Relaxed structures: F-43m TiNiSn(100) on I4/mmm Sr2ZnN2(001)

4 cells of TiNiSn(100) on 5 of Sr2ZnN2(001), with [01-1] along [2-10]; the film is strained by +3.1% and +3.1% in the plane and −1.6% along its normal. The learned potential PET-MAD placed the film on the substrate, for up to three pairs of terminations. DFT then relaxed up to 6 Å on each side of the interface, with the rest of the substrate held and the rest of the film rigid, and the same atoms of each slab alone.

The interface (40 N, 32 Ni, 32 Sn, 40 Sr, 32 Ti and 20 Zn atoms), relaxed in r2SCAN+rVV10:
196
Lattice="3.8412 7.6824 0 -7.6824 3.8412 0 0 0 61.44" pbc="T T F"
Sr -7.677 3.843 6.68
Sr -3.836 3.843 6.68
Sr 0.005 3.843 6.68
Sr -3.836 7.684 6.68
Sr 0.005 7.684 6.68
N -1.917 1.92 6.969
N -5.758 5.762 6.969
N -1.917 5.762 6.969
N 1.924 5.762 6.969
N -1.917 9.603 6.969
Zn -1.919 1.922 8.79
Zn -5.76 5.763 8.79
Zn -1.919 5.763 8.79
Zn 1.922 5.763 8.79
Zn -1.919 9.604 8.79
N -1.922 1.92 10.614
N -5.763 5.762 10.614
N -1.922 5.762 10.614
N 1.92 5.762 10.614
N -1.922 9.603 10.614
Sr -3.845 3.841 10.796
Sr -0.004 3.841 10.796
Sr -3.845 7.682 10.796
Sr -0.004 7.682 10.796
Sr 3.837 7.682 10.796
Sr -1.921 1.921 13.14
Sr -5.762 5.762 13.14
Sr -1.921 5.762 13.14
Sr 1.921 5.762 13.14
Sr -1.921 9.603 13.14
N 0 0 13.336
N -3.841 3.841 13.336
N 0 3.841 13.336
N -3.841 7.682 13.336
N 0 7.682 13.336
Zn 0 0 15.162
Zn -3.841 3.841 15.162
Zn 0 3.841 15.162
Zn -3.841 7.682 15.162
Zn 0 7.682 15.162
N 0 0 16.988
N -3.841 3.841 16.988
N 0 3.841 16.988
N -3.841 7.682 16.988
N 0 7.682 16.988
Sr -1.921 1.921 17.185
Sr -5.762 5.762 17.185
Sr -1.921 5.762 17.185
Sr 1.921 5.762 17.185
Sr -1.921 9.603 17.185
Sr 0 0 19.532
Sr -3.841 3.841 19.532
Sr 0 3.841 19.532
Sr -3.841 7.682 19.532
Sr 0 7.682 19.532
N -1.921 1.921 19.728
N -5.762 5.762 19.728
N -1.921 5.762 19.728
N 1.921 5.762 19.728
N -1.921 9.603 19.728
Zn -1.921 1.921 21.554
Zn -5.762 5.762 21.554
Zn -1.921 5.762 21.554
Zn 1.921 5.762 21.554
Zn -1.921 9.603 21.554
N -1.921 1.921 23.38
N -5.762 5.762 23.38
N -1.921 5.762 23.38
N 1.921 5.762 23.38
N -1.921 9.603 23.38
Sr 0 0 23.576
Sr -3.841 3.841 23.576
Sr 0 3.841 23.576
Sr -3.841 7.682 23.576
Sr 0 7.682 23.576
Sr -1.929 1.931 25.91
Sr -5.762 5.762 25.946
Sr -1.913 5.751 25.911
Sr 1.907 5.77 25.949
Sr -1.907 9.595 25.948
N -3.853 3.842 26.008
N 0.012 3.84 26.008
N 0 7.682 26.032
N -7.674 3.84 26.313
N -3.85 7.684 26.313
Zn 0.038 3.826 27.82
Zn -3.881 3.857 27.82
Zn -0.001 7.682 27.852
Zn -7.649 3.849 28.132
Zn -3.876 7.676 28.132
N 0.031 3.823 29.61
N -3.876 3.862 29.61
N -0.002 7.683 29.646
Sr -2.005 2.061 29.95
Sr -1.84 5.621 29.952
N -3.763 7.654 29.99
N 3.759 7.714 29.99
Sr 1.79 5.776 30.147
Sr -1.793 9.591 30.145
Sr -5.763 5.763 30.184
Ni -0.346 0.419 31.748
Ni -3.498 7.27 31.748
Sn -0.039 2.815 33.176
Sn -3.807 4.879 33.177
Sn 1.919 6.763 33.337
Sn -1.924 8.614 33.337
Ti -6.575 3.769 33.431
Ti -4.952 7.766 33.431
Ti -2.949 1.959 33.488
Ti -0.898 5.738 33.488
Ni -1.923 3.848 34.786
Ni -5.764 5.768 34.799
Ni -0.002 7.689 34.846
Ni -3.843 9.609 34.863
Ti 0.013 2.884 36.208
Ti -3.859 4.811 36.208
Sn -2.877 1.933 36.283
Sn -6.722 3.857 36.275
Sn -0.969 5.763 36.283
Ti 1.93 6.713 36.252
Sn -4.806 7.68 36.275
Ti -1.935 8.666 36.252
Ni -0.963 0.967 37.694
Ni -4.804 2.888 37.694
Ni 0.958 4.808 37.694
Ni -2.883 6.729 37.694
Ti -2.883 1.927 39.144
Sn -0.002 2.888 39.144
Ti -6.724 3.848 39.144
Sn -3.844 4.808 39.144
Ti -0.963 5.769 39.144
Sn 1.918 6.729 39.144
Ti -4.804 7.689 39.144
Sn -1.923 8.649 39.144
Ni -1.923 3.848 40.595
Ni -5.764 5.769 40.595
Ni -0.002 7.689 40.595
Ni -3.844 9.61 40.595
Sn -2.883 1.927 42.045
Ti -0.002 2.888 42.045
Sn -6.724 3.848 42.045
Ti -3.844 4.808 42.045
Sn -0.963 5.769 42.045
Ti 1.918 6.729 42.045
Sn -4.804 7.689 42.045
Ti -1.923 8.649 42.045
Ni -0.963 0.967 43.495
Ni -4.804 2.888 43.495
Ni 0.958 4.808 43.495
Ni -2.883 6.729 43.495
Ti -2.883 1.927 44.945
Sn -0.002 2.888 44.945
Ti -6.724 3.848 44.945
Sn -3.844 4.808 44.945
Ti -0.963 5.769 44.945
Sn 1.918 6.729 44.945
Ti -4.804 7.689 44.945
Sn -1.923 8.649 44.945
Ni -1.923 3.848 46.395
Ni -5.764 5.769 46.395
Ni -0.002 7.689 46.395
Ni -3.844 9.61 46.395
Sn -2.883 1.927 47.846
Ti -0.002 2.888 47.846
Sn -6.724 3.848 47.846
Ti -3.844 4.808 47.846
Sn -0.963 5.769 47.846
Ti 1.918 6.729 47.846
Sn -4.804 7.689 47.846
Ti -1.923 8.649 47.846
Ni -0.963 0.967 49.296
Ni -4.804 2.888 49.296
Ni 0.958 4.808 49.296
Ni -2.883 6.729 49.296
Sn -0.001 2.89 50.714
Sn -3.844 4.807 50.713
Sn 1.918 6.728 50.713
Sn -1.922 8.651 50.714
Ti -2.882 1.928 50.767
Ti -6.726 3.849 50.767
Ti -0.964 5.769 50.767
Ti -4.803 7.69 50.767
Ni -1.922 3.851 52.191
Ni -5.763 5.772 52.192
Ni -0.001 7.692 52.192
Ni -3.843 9.612 52.191
Ti 0.049 2.989 53.52
Ti -3.892 4.715 53.518
Ti 1.87 6.636 53.518
Ti -1.872 8.751 53.52
Sn -2.742 1.862 53.754
Sn -6.866 3.922 53.754
Sn -1.104 5.843 53.754
Sn -4.662 7.624 53.754
Ni -4.804 2.89 54.759
Ni 0.958 4.811 54.759

The strained slab of F-43m TiNiSn(100) alone (32 Ni, 32 Sn and 32 Ti atoms), relaxed in r2SCAN+rVV10:
96
Lattice="3.8412 7.6824 0 -7.6824 3.8412 0 0 0 35.84" pbc="T T F"
Ni -0.959 0.968 6.66
Ni -2.882 6.73 6.66
Sn 0.073 3.038 7.68
Sn -3.916 4.662 7.681
Sn 1.846 6.584 7.68
Sn -1.847 8.799 7.68
Ti -2.783 1.882 7.877
Ti -6.822 3.9 7.877
Ti -1.06 5.821 7.877
Ti -4.702 7.644 7.877
Ni -1.922 3.849 9.256
Ni -5.763 5.77 9.255
Ni -0.001 7.691 9.255
Ni -3.842 9.611 9.255
Sn -2.888 1.932 10.703
Ti -0.007 2.877 10.652
Sn -6.716 3.846 10.703
Ti -3.836 4.822 10.652
Sn -0.955 5.767 10.703
Ti 1.926 6.743 10.652
Sn -4.809 7.693 10.703
Ti -1.928 8.638 10.652
Ni -0.961 0.969 12.12
Ni -4.802 2.89 12.12
Ni 0.96 4.81 12.12
Ni -2.881 6.731 12.12
Ti -2.881 1.929 13.57
Sn 0 2.89 13.57
Ti -6.722 3.85 13.57
Sn -3.841 4.81 13.57
Ti -0.961 5.771 13.57
Sn 1.92 6.731 13.57
Ti -4.802 7.691 13.57
Sn -1.921 8.651 13.57
Ni -1.921 3.85 15.02
Ni -5.762 5.771 15.02
Ni 0 7.691 15.02
Ni -3.841 9.612 15.02
Sn -2.881 1.929 16.47
Ti 0 2.89 16.47
Sn -6.722 3.85 16.47
Ti -3.841 4.81 16.47
Sn -0.961 5.771 16.47
Ti 1.92 6.731 16.47
Sn -4.802 7.691 16.47
Ti -1.921 8.651 16.47
Ni -0.961 0.969 17.921
Ni -4.802 2.89 17.921
Ni 0.96 4.81 17.921
Ni -2.881 6.731 17.921
Ti -2.881 1.929 19.371
Sn 0 2.89 19.371
Ti -6.722 3.85 19.371
Sn -3.841 4.81 19.371
Ti -0.961 5.771 19.371
Sn 1.92 6.731 19.371
Ti -4.802 7.691 19.371
Sn -1.921 8.651 19.371
Ni -1.921 3.85 20.821
Ni -5.762 5.771 20.821
Ni 0 7.691 20.821
Ni -3.841 9.612 20.821
Sn -2.881 1.929 22.271
Ti 0 2.89 22.271
Sn -6.722 3.85 22.271
Ti -3.841 4.81 22.271
Sn -0.961 5.771 22.271
Ti 1.92 6.731 22.271
Sn -4.802 7.691 22.271
Ti -1.921 8.651 22.271
Ni -0.961 0.969 23.721
Ni -4.802 2.89 23.721
Ni 0.96 4.81 23.721
Ni -2.881 6.731 23.721
Sn 0.001 2.892 25.139
Sn -3.842 4.809 25.138
Sn 1.92 6.73 25.138
Sn -1.919 8.653 25.139
Ti -2.88 1.93 25.192
Ti -6.723 3.85 25.193
Ti -0.961 5.771 25.193
Ti -4.8 7.692 25.192
Ni -1.92 3.853 26.617
Ni -5.761 5.774 26.617
Ni 0.001 7.694 26.617
Ni -3.841 9.614 26.617
Ti 0.051 2.991 27.945
Ti -3.89 4.717 27.943
Ti 1.872 6.638 27.943
Ti -1.869 8.753 27.945
Sn -2.74 1.864 28.18
Sn -6.864 3.924 28.18
Sn -1.102 5.845 28.18
Sn -4.66 7.626 28.18
Ni -4.802 2.893 29.185
Ni 0.96 4.813 29.185
